Relaxed point defects in Ba2Zn2P3 (C2/m)

Each is one defect in a periodic cell, named by the atoms that it adds and removes. Nearby atoms may have rearranged, and its site needn't be the most stable one. Unless it was free, the lattice is the bulk crystal's, which may come from another functional.

One interstitial Ne atom (Ba20NeP30Zn20), relaxed in r2SCAN+rVV10 with the lattice free:
71
Lattice="-7.1782 0 9.5807 -8.325 -10.6196 -0.0805 0 -21.2392 0" pbc="T T T"
P -2.035 -21.233 0.479
P -2.03 -16.984 0.48
P -2.034 -12.745 0.485
P -2.03 -8.506 0.48
P -2.035 -4.257 0.479
Zn -7.897 -14.865 1.247
Zn -7.897 -10.625 1.247
Zn -7.897 -27.609 1.275
Zn -7.897 -23.365 1.291
Zn -7.897 -19.121 1.275
Ba -5.014 -25.496 1.577
Ba -5.014 -21.233 1.577
Ba -5.012 -16.973 1.571
Ba -5.015 -12.745 1.568
Ba -5.011 -8.517 1.571
Zn -1.882 -19.091 1.699
Zn -1.895 -14.862 1.746
Zn -1.895 -10.628 1.746
Zn -1.882 -6.399 1.699
Zn -1.876 -2.125 1.706
P -7.967 -12.745 2.523
P -7.977 -25.489 2.575
P -7.977 -21.24 2.575
P -7.977 -16.993 2.562
P -7.977 -8.497 2.562
P -3.832 -19.093 3.696
P -3.806 -14.864 3.704
P -3.806 -10.626 3.704
P -3.832 -6.397 3.696
P -3.836 -2.125 3.703
Ba -9.719 -27.612 4.248
Ba -9.719 -19.117 4.248
Ba -9.791 -14.922 4.168
Ba -9.791 -10.568 4.168
Ba -9.713 -23.365 4.259
Ba -5.791 -21.234 5.26
Ba -5.788 -16.982 5.261
Ba -5.734 -12.745 5.294
Ba -5.788 -8.509 5.261
Ba -5.791 -4.256 5.26
Ne -8.739 -12.745 5.533
P -11.691 -29.726 5.818
P -11.664 -25.491 5.827
P -11.664 -21.238 5.827
P -11.691 -17.003 5.818
P -11.753 -12.745 5.839
P -7.525 -23.365 6.943
P -7.505 -19.115 6.951
P -7.468 -14.906 7.005
P -7.468 -10.584 7.005
P -7.505 -6.375 6.951
Zn -13.588 -12.745 7.741
Zn -13.578 -29.735 7.769
Zn -13.552 -25.51 7.794
Zn -13.552 -21.22 7.794
Zn -13.578 -16.994 7.769
Ba -10.468 -23.365 7.947
Ba -10.465 -19.111 7.938
Ba -10.457 -14.875 7.928
Ba -10.457 -10.615 7.928
Ba -10.465 -6.379 7.938
Zn -7.571 -21.243 8.239
Zn -7.571 -4.247 8.239
Zn -7.555 -17.008 8.264
Zn -7.527 -12.745 8.305
Zn -7.555 -8.482 8.264
P -13.435 -23.365 9.045
P -13.443 -14.868 9.017
P -13.443 -10.622 9.017
P -13.423 -27.627 9.057
P -13.423 -19.102 9.057
